Relaxed crystal structures

Zn8TeSe7 (F-43m), relaxed in r2SCAN:
{"group": "F-43m", "cell": {"a": 11.449}, "sites": [["Zn", "16e", 0.1299, 0.1299, 0.1299], ["Zn", "16e", 0.6247, 0.6247, 0.6247], ["Te", "4a", 0, 0, 0], ["Se", "4b", 0.5, 0.5, 0.5], ["Se", "24g", 0.5005, 0.25, 0.25]]}

Sn4TeS3 (Pm), relaxed in r2SCAN:
{"group": "Pm", "cell": {"a": 4.78, "b": 4.069, "c": 11.453, "beta": 90.08}, "sites": [["Sn", "1a", 0, 0, 0], ["Sn", "1a", 0.1868, 0, 0.468], ["Sn", "1b", 0.4092, 0.5, 0.7318], ["Sn", "1b", 0.6928, 0.5, 0.2145], ["Te", "1a", 0.8446, 0, 0.7458], ["S", "1a", 0.3417, 0, 0.2452], ["S", "1b", 0.3434, 0.5, 0.9595], ["S", "1b", 0.8378, 0.5, 0.4347]]}

In2TeS4 (I4/m), relaxed in r2SCAN:
{"group": "I4/m", "cell": {"a": 7.415, "c": 6.798}, "sites": [["In", "4d", 0, 0.5, 0.25], ["Te", "2a", 0, 0, 0], ["S", "8h", 0.1715, 0.3221, 0]]}

NaZn2GaTe4 (I-42m), relaxed in r2SCAN:
{"group": "I-42m", "cell": {"a": 6.437, "c": 12.055}, "sites": [["Na", "2a", 0, 0, 0], ["Zn", "4d", 0, 0.5, 0.25], ["Ga", "2b", 0, 0, 0.5], ["Te", "8i", 0.229, 0.229, 0.3672]]}

NaZn2GaTe4 (I-4), relaxed in r2SCAN:
{"group": "I-4", "cell": {"a": 6.289, "c": 12.623}, "sites": [["Na", "2a", 0, 0, 0], ["Zn", "2b", 0, 0, 0.5], ["Ga", "2c", 0, 0.5, 0.25], ["Zn", "2d", 0, 0.5, 0.75], ["Te", "8g", 0.2657, 0.2705, 0.1327]]}

NaZn2GaTe4 (I-42m), relaxed in r2SCANh:
{"group": "I-42m", "cell": {"a": 6.439, "c": 12.004}, "sites": [["Na", "2a", 0, 0, 0], ["Zn", "4d", 0, 0.5, 0.25], ["Ga", "2b", 0, 0, 0.5], ["Te", "8i", 0.2285, 0.2285, 0.3673]]}

AgMg2AlTe4 (I-42m), relaxed in r2SCAN:
{"group": "I-42m", "cell": {"a": 6.431, "c": 12.481}, "sites": [["Ag", "2a", 0, 0, 0], ["Mg", "4d", 0, 0.5, 0.25], ["Al", "2b", 0, 0, 0.5], ["Te", "8i", 0.2372, 0.2372, 0.3794]]}

RuAsTe (P21/c), relaxed in r2SCAN:
{"group": "P2_1/c", "cell": {"a": 6.396, "b": 6.327, "c": 6.439, "beta": 113.39}, "sites": [["Ru", "4e", 0.215, 0.009, 0.2056], ["As", "4e", 0.1462, 0.1436, 0.8309], ["Te", "4e", 0.344, 0.6247, 0.134]]}
